Relaxed crystal structures

SrIr2O4 (P21/m), relaxed in r2SCAN:
{"group": "P2_1/m", "cell": {"a": 5.536, "b": 6.388, "c": 5.734, "beta": 106.61}, "sites": [["Sr", "2e", 0.704, 0.25, 0.5187], ["Ir", "2a", 0, 0, 0], ["Ir", "2e", 0.4948, 0.25, -0.0128], ["O", "4f", 0.3879, 0.007, 0.1779], ["O", "2e", 0.8765, 0.25, 0.1644], ["O", "2e", 0.112, 0.25, 0.824]]}

IrO3 (P6322), relaxed in r2SCAN:
{"group": "P6_322", "cell": {"a": 4.719, "c": 4.338}, "sites": [["Ir", "2c", "1/3", "2/3", 0.25], ["O", "6g", 0.3378, 0, 0]]}

SrIr2O6 (C2/m), relaxed in r2SCAN:
{"group": "C2/m", "cell": {"a": 5.287, "b": 9.017, "c": 5.304, "beta": 90.3}, "sites": [["Sr", "2a", 0, 0, 0], ["Ir", "4h", 0, 0.332, 0.5], ["O", "4i", 0.3677, 0, 0.3047], ["O", "8j", 0.1861, 0.1862, 0.6986]]}

SrIrO3 (R-3), relaxed in r2SCAN:
{"group": "R-3", "cell": {"a": 5.552, "c": 15.613}, "sites": [["Sr", "6c", 0, 0, 0.3663], ["Ir", "6c", 0, 0, 0.1633], ["O", "18f", 0.3237, 0.0489, 0.2357]]}

Sr3Ir2O8 (P-6), relaxed in r2SCAN:
{"group": "P-6", "cell": {"a": 9.878, "c": 6.538}, "sites": [["Sr", "3j", 0.724, 0.0022, 0], ["Sr", "3k", 0.7133, 0.0156, 0.5], ["Sr", "1c", "1/3", "2/3", 0], ["Sr", "1d", "1/3", "2/3", 0.5], ["Sr", "1e", "2/3", "1/3", 0], ["Ir", "6l", 0.3314, -0.0065, 0.251], ["O", "3j", 0.2058, -0.0057, 0], ["O", "3k", 0.2056, -0.0062, 0.5], ["O", "3j", 0.4539, -0.01, 0], ["O", "3k", 0.4464, 0.9825, 0.5], ["O", "6l", 0.4331, 0.2134, 0.2411], ["O", "6l", 0.2076, 0.7676, 0.2496]]}

SrIrO4 (Cm), relaxed in r2SCAN:
{"group": "Cm", "cell": {"a": 9.901, "b": 17.155, "c": 3.29, "beta": 90.13}, "sites": [["Sr", "2a", 0, 0, 0], ["Sr", "4b", 0.0655, 0.3552, 0.9994], ["Ir", "2a", 0.3705, 0, 0.562], ["Ir", "4b", 0.3804, 0.3301, 0.4382], ["O", "2a", 0.2527, 0, 0.0196], ["O", "2a", 0.4999, 0, 0.0311], ["O", "4b", 0.0238, 0.106, 0.5055], ["O", "4b", 0.2127, 0.2904, 0.5031], ["O", "4b", 0.3157, 0.3948, 0.9692], ["O", "4b", 0.3947, 0.1036, 0.4953], ["O", "4b", 0.4392, 0.2712, 0.9802]]}

Sr3Ir2O8 (P-62c), relaxed in r2SCAN:
{"group": "P-62c", "cell": {"a": 9.898, "c": 13.028}, "sites": [["Sr", "6g", 0.723, 0, 0], ["Sr", "6h", 0.7128, 0.0101, 0.25], ["Sr", "2c", "1/3", "2/3", 0.25], ["Sr", "4f", "1/3", "2/3", 0.9823], ["Ir", "12i", 0.3322, 0.9946, 0.1254], ["O", "6g", 0.2087, 0, 0], ["O", "6g", 0.459, 0, 0], ["O", "6h", 0.2046, 0.9917, 0.25], ["O", "6h", 0.4474, 0.9832, 0.25], ["O", "12i", 0.4291, 0.2145, 0.1239], ["O", "12i", 0.2125, 0.7698, 0.1217]]}

Sr3Ir2O8 (P21/m), relaxed in r2SCAN:
{"group": "P2_1/m", "cell": {"a": 5.899, "b": 6.497, "c": 10.067, "beta": 89.7}, "sites": [["Ir", "2a", 0, 0, 0], ["Ir", "2d", 0.5, 0, 0.5], ["Sr", "2e", 0.0577, 0.25, 0.3454], ["Sr", "2e", 0.4131, 0.25, 0.7934], ["Sr", "2e", 0.5592, 0.25, 0.1685], ["O", "2e", 0.2041, 0.25, 0.0348], ["O", "2e", 0.7968, 0.25, 0.9558], ["O", "2e", 0.3087, 0.25, 0.551], ["O", "2e", 0.689, 0.25, 0.4502], ["O", "4f", 0.3791, 0.0106, 0.3253], ["O", "4f", 0.8799, 0.0143, 0.1749]]}
